Relaxed crystal structures

HfTi3N2 (Amm2), relaxed in r2SCAN+rVV10:
{"group": "Amm2", "cell": {"a": 3.08, "b": 6.978, "c": 7.243}, "sites": [["Hf", "2a", 0, 0, 0], ["Ti", "2a", 0, 0, 0.4116], ["Ti", "4e", 0.5, 0.201, 0.7065], ["N", "2a", 0, 0, 0.6981], ["N", "2b", 0.5, 0, 0.2187]]}

HfZr2N3 (I4/mmm), relaxed in r2SCAN+rVV10:
{"group": "I4/mmm", "cell": {"a": 3.221, "c": 13.699}, "sites": [["Hf", "2a", 0, 0, 0], ["Zr", "4e", 0, 0, 0.3295], ["N", "2b", 0, 0, 0.5], ["N", "4e", 0, 0, 0.161]]}

HfZr2N3 (I4/mmm), relaxed in PBEsol:
{"group": "I4/mmm", "cell": {"a": 3.207, "c": 13.613}, "sites": [["Hf", "2a", 0, 0, 0], ["Zr", "4e", 0, 0, 0.3312], ["N", "2b", 0, 0, 0.5], ["N", "4e", 0, 0, 0.1633]]}

HfZr2S3 (P4/nmm), relaxed in r2SCAN+rVV10:
{"group": "P4/nmm", "origin": 2, "cell": {"a": 3.543, "c": 16.806}, "sites": [["Hf", "2c", 0.25, 0.25, 0.0606], ["Zr", "2c", 0.25, 0.25, 0.3947], ["Zr", "2c", 0.25, 0.25, 0.7279], ["S", "2c", 0.25, 0.25, 0.8962], ["S", "2c", 0.25, 0.25, 0.2293], ["S", "2c", 0.25, 0.25, 0.5642]]}

HfNb3S2 (P4mm), relaxed in r2SCAN+rVV10:
{"group": "P4mm", "cell": {"a": 3.391, "c": 9.201}, "sites": [["S", "1a", 0, 0, 0], ["Hf", "1b", 0.5, 0.5, 0.0927], ["Nb", "1a", 0, 0, 0.2931], ["Nb", "1b", 0.5, 0.5, 0.4529], ["Nb", "1a", 0, 0, 0.639], ["S", "1b", 0.5, 0.5, 0.7406]]}

HfNb3S2 (Pmma), relaxed in r2SCAN+rVV10:
{"group": "Pmma", "cell": {"a": 4.775, "b": 4.779, "c": 9.327}, "sites": [["Hf", "2e", 0.25, 0, 0.2746], ["Nb", "2f", 0.25, 0.5, 0.7349], ["Nb", "2e", 0.25, 0, 0.92], ["Nb", "2f", 0.25, 0.5, 0.0803], ["S", "2e", 0.25, 0, 0.6314], ["S", "2f", 0.25, 0.5, 0.3693]]}

HfNb3Se2 (P4mm), relaxed in r2SCAN+rVV10:
{"group": "P4mm", "cell": {"a": 3.431, "c": 9.974}, "sites": [["Se", "1a", 0, 0, 0], ["Hf", "1b", 0.5, 0.5, 0.1131], ["Nb", "1a", 0, 0, 0.2898], ["Nb", "1b", 0.5, 0.5, 0.4393], ["Nb", "1a", 0, 0, 0.605], ["Se", "1b", 0.5, 0.5, 0.7209]]}

HfNb3Se2 (C2/m), relaxed in r2SCAN+rVV10:
{"group": "C2/m", "cell": {"a": 13.962, "b": 3.486, "c": 9.49, "beta": 94.08}, "sites": [["Hf", "4i", 0.2914, 0, 0.3757], ["Nb", "4i", 0.758, 0, 0.1177], ["Nb", "4i", 0.4176, 0, 0.1015], ["Nb", "4i", 0.0867, 0, 0.1393], ["Se", "4i", 0.9294, 0, 0.3137], ["Se", "4i", 0.6448, 0, 0.3488]]}

HfNb3Se2 (C2/m), relaxed in r2SCAN+rVV10:
{"group": "C2/m", "cell": {"a": 25.166, "b": 3.466, "c": 15.459, "beta": 134.65}, "sites": [["Hf", "4i", 0.3967, 0, 0.1693], ["Hf", "4i", 0.3341, 0, 0.3103], ["Nb", "4i", 0.4487, 0, 0.0225], ["Nb", "4i", 0.262, 0, 0.4303], ["Nb", "4i", 0.9151, 0, 0.8464], ["Nb", "4i", 0.8357, 0, 0.9565], ["Nb", "4i", 0.7734, 0, 0.0963], ["Nb", "4i", 0.7088, 0, 0.2317], ["Se", "4i", 0.6523, 0, 0.3352], ["Se", "4i", 0.9884, 0, 0.1902], ["Se", "4i", 0.9252, 0, 0.3324], ["Se", "4i", 0.8571, 0, 0.4698]]}

HfNb3Se2 (P21/m), relaxed in r2SCAN+rVV10:
{"group": "P2_1/m", "cell": {"a": 20.421, "b": 3.447, "c": 10.012, "beta": 99.31}, "sites": [["Hf", "2e", 0.6261, 0.25, 0.1466], ["Hf", "2e", 0.9625, 0.25, 0.2368], ["Hf", "2e", 0.3048, 0.25, 0.3449], ["Nb", "2e", 0.7939, 0.25, 0.1759], ["Nb", "2e", 0.1342, 0.25, 0.2798], ["Nb", "2e", 0.4747, 0.25, 0.3769], ["Nb", "2e", 0.5428, 0.75, 0.9415], ["Nb", "2e", 0.705, 0.75, 0.9859], ["Nb", "2e", 0.8732, 0.75, 0.0373], ["Nb", "2e", 0.0448, 0.75, 0.0858], ["Nb", "2e", 0.2145, 0.75, 0.141], ["Nb", "2e", 0.3822, 0.75, 0.1932], ["Se", "2e", 0.5309, 0.75, 0.2172], ["Se", "2e", 0.7129, 0.75, 0.2759], ["Se", "2e", 0.8765, 0.75, 0.322], ["Se", "2e", 0.0513, 0.75, 0.3716], ["Se", "2e", 0.217, 0.75, 0.4255], ["Se", "2e", 0.3986, 0.75, 0.4811]]}

HfNb3Se2 (Cm), relaxed in r2SCAN+rVV10:
{"group": "Cm", "cell": {"a": 19.241, "b": 3.479, "c": 12.219, "beta": 119.01}, "sites": [["Hf", "2a", 0.3629, 0, 0.2407], ["Hf", "2a", 0.6373, 0, 0.7597], ["Hf", "2a", 0.9136, 0, 0.8454], ["Nb", "2a", 0.0863, 0, 0.1527], ["Nb", "2a", 0.442, 0, 0.0523], ["Nb", "2a", 0.5691, 0, 0.9617], ["Nb", "2a", 0.2673, 0, 0.4092], ["Nb", "2a", 0.7296, 0, 0.5879], ["Nb", "2a", 0.8132, 0, 0.0105], ["Nb", "2a", 0.1909, 0, 0.9911], ["Nb", "2a", 0.7243, 0, 0.1967], ["Nb", "2a", 0.274, 0, 0.8041], ["Se", "2a", 0.649, 0, 0.3427], ["Se", "2a", 0.3486, 0, 0.6534], ["Se", "2a", 0.9682, 0, 0.2313], ["Se", "2a", 0.0337, 0, 0.7738], ["Se", "2a", 0.8754, 0, 0.4203], ["Se", "2a", 0.1222, 0, 0.5789]]}

HfNb3Se2 (Cm), relaxed in r2SCAN+rVV10:
{"group": "Cm", "cell": {"a": 20.485, "b": 3.442, "c": 11.844, "beta": 119.21}, "sites": [["Hf", "2a", 0.3277, 0, 0.2449], ["Hf", "2a", 0.6673, 0, 0.7264], ["Hf", "2a", 0.4463, 0, 0.1108], ["Nb", "2a", 0.555, 0, 0.8673], ["Nb", "2a", 0.2129, 0, 0.3708], ["Nb", "2a", 0.7872, 0, 0.6091], ["Nb", "2a", 0.9287, 0, 0.8991], ["Nb", "2a", 0.0732, 0, 0.0758], ["Nb", "2a", 0.8084, 0, 0.0176], ["Nb", "2a", 0.1847, 0, 0.9517], ["Nb", "2a", 0.6967, 0, 0.1566], ["Nb", "2a", 0.3012, 0, 0.8196], ["Se", "2a", 0.5975, 0, 0.2637], ["Se", "2a", 0.4032, 0, 0.7139], ["Se", "2a", 0.9372, 0, 0.2766], ["Se", "2a", 0.0568, 0, 0.6983], ["Se", "2a", 0.8209, 0, 0.4168], ["Se", "2a", 0.177, 0, 0.5593]]}

HfNb3Se2 (Cm), relaxed in r2SCAN:
{"group": "Cm", "cell": {"a": 19.336, "b": 3.488, "c": 12.258, "beta": 118.43}, "sites": [["Hf", "2a", 0.3629, 0, 0.2407], ["Hf", "2a", 0.6409, 0, 0.7659], ["Hf", "2a", 0.9151, 0, 0.847], ["Nb", "2a", 0.0885, 0, 0.1572], ["Nb", "2a", 0.4436, 0, 0.0534], ["Nb", "2a", 0.5715, 0, 0.9676], ["Nb", "2a", 0.2679, 0, 0.4121], ["Nb", "2a", 0.7326, 0, 0.5917], ["Nb", "2a", 0.815, 0, 0.0128], ["Nb", "2a", 0.193, 0, 0.9953], ["Nb", "2a", 0.7253, 0, 0.1996], ["Nb", "2a", 0.2766, 0, 0.8077], ["Se", "2a", 0.6507, 0, 0.347], ["Se", "2a", 0.3504, 0, 0.6555], ["Se", "2a", 0.9679, 0, 0.2304], ["Se", "2a", 0.0378, 0, 0.7811], ["Se", "2a", 0.8745, 0, 0.419], ["Se", "2a", 0.1266, 0, 0.5863]]}
